Relaxed crystal structures

V5Ga2P (I4/mcm), relaxed in r2SCAN:
{"group": "I4/mcm", "cell": {"a": 9.553, "c": 4.613}, "sites": [["V", "4b", 0, 0.5, 0.25], ["V", "16k", 0.0694, 0.2138, 0], ["P", "4a", 0, 0, 0.25], ["Ga", "8h", 0.1688, 0.6688, 0]]}

Rh4Ga2P (P4/mmm), relaxed in r2SCAN:
{"group": "P4/mmm", "cell": {"a": 4.071, "c": 5.841}, "sites": [["Rh", "4i", 0, 0.5, 0.2662], ["Ga", "1a", 0, 0, 0], ["Ga", "1c", 0.5, 0.5, 0], ["P", "1b", 0, 0, 0.5]]}

Ta5Ga2P (I4/mcm), relaxed in r2SCAN:
{"group": "I4/mcm", "cell": {"a": 10.068, "c": 5.067}, "sites": [["Ta", "4b", 0, 0.5, 0.25], ["Ta", "16k", 0.0721, 0.2145, 0], ["P", "4a", 0, 0, 0.25], ["Ga", "8h", 0.1674, 0.6674, 0]]}

Ni5Ga2P (Pbam), relaxed in r2SCAN:
{"group": "Pbam", "cell": {"a": 5.03, "b": 9.557, "c": 3.769}, "sites": [["P", "2a", 0, 0, 0], ["Ga", "4h", 0.3729, 0.1535, 0.5], ["Ni", "2c", 0, 0.5, 0], ["Ni", "4g", 0.1007, 0.2243, 0], ["Ni", "4h", 0.3312, 0.4067, 0.5]]}

La2GaP (Cmcm), relaxed in r2SCAN:
{"group": "Cmcm", "cell": {"a": 4.375, "b": 24.656, "c": 4.249}, "sites": [["La", "4c", 0, 0.0688, 0.25], ["La", "4c", 0, 0.3091, 0.25], ["Ga", "4c", 0, 0.4689, 0.25], ["P", "4c", 0, 0.189, 0.25]]}

La2GaP (Cmcm), relaxed in r2SCANh:
{"group": "Cmcm", "cell": {"a": 4.378, "b": 24.646, "c": 4.249}, "sites": [["La", "4c", 0, 0.0687, 0.25], ["La", "4c", 0, 0.3091, 0.25], ["Ga", "4c", 0, 0.4691, 0.25], ["P", "4c", 0, 0.1889, 0.25]]}

Sc2GaP (Cmcm), relaxed in r2SCAN:
{"group": "Cmcm", "cell": {"a": 3.86, "b": 21.031, "c": 3.836}, "sites": [["Sc", "4c", 0, 0.0676, 0.25], ["Sc", "4c", 0, 0.3125, 0.25], ["Ga", "4c", 0, 0.4612, 0.25], ["P", "4c", 0, 0.1885, 0.25]]}

La5PtGa3P (Imm2), relaxed in r2SCAN:
{"group": "Imm2", "cell": {"a": 4.396, "b": 4.324, "c": 29.159}, "sites": [["La", "2a", 0, 0, 0.5], ["La", "2a", 0, 0, 0.0989], ["La", "2a", 0, 0, 0.8981], ["La", "2b", 0, 0.5, 0.2034], ["La", "2b", 0, 0.5, 0.785], ["Ga", "2a", 0, 0, 0.6221], ["Ga", "2a", 0, 0, 0.3709], ["Ga", "2b", 0, 0.5, 0.317], ["Pt", "2b", 0, 0.5, 0.6785], ["P", "2a", 0, 0, -0.0011]]}

La3Ga2P (Cmmm), relaxed in SCAN:
{"group": "Cmmm", "cell": {"a": 4.212, "b": 18.388, "c": 4.422}, "sites": [["La", "2c", 0.5, 0, 0.5], ["La", "4i", 0, 0.1603, 0], ["Ga", "4j", 0, 0.2927, 0.5], ["P", "2a", 0, 0, 0]]}

La4Ga2SbP (Amm2), relaxed in SCAN:
{"group": "Amm2", "cell": {"a": 4.345, "b": 4.502, "c": 24.992}, "sites": [["La", "2a", 0, 0, 0.0652], ["La", "2a", 0, 0, 0.3008], ["La", "2b", 0.5, 0, 0.9365], ["La", "2b", 0.5, 0, 0.6789], ["Ga", "2a", 0, 0, 0.4704], ["Ga", "2b", 0.5, 0, 0.5331], ["P", "2a", 0, 0, 0.1827], ["Sb", "2b", 0.5, 0, 0.8082]]}

CaLaGaP (Cmcm), relaxed in SCAN:
{"group": "Cmcm", "cell": {"a": 4.221, "b": 23.679, "c": 4.312}, "sites": [["Ca", "4c", 0, 0.068, 0.25], ["La", "4c", 0, 0.3133, 0.25], ["Ga", "4c", 0, 0.4677, 0.25], ["P", "4c", 0, 0.1884, 0.25]]}

La3Ga2P (Cmmm), relaxed in r2SCAN:
{"group": "Cmmm", "cell": {"a": 4.223, "b": 18.35, "c": 4.458}, "sites": [["La", "2c", 0.5, 0, 0.5], ["La", "4i", 0, 0.1609, 0], ["Ga", "4j", 0, 0.2927, 0.5], ["P", "2a", 0, 0, 0]]}
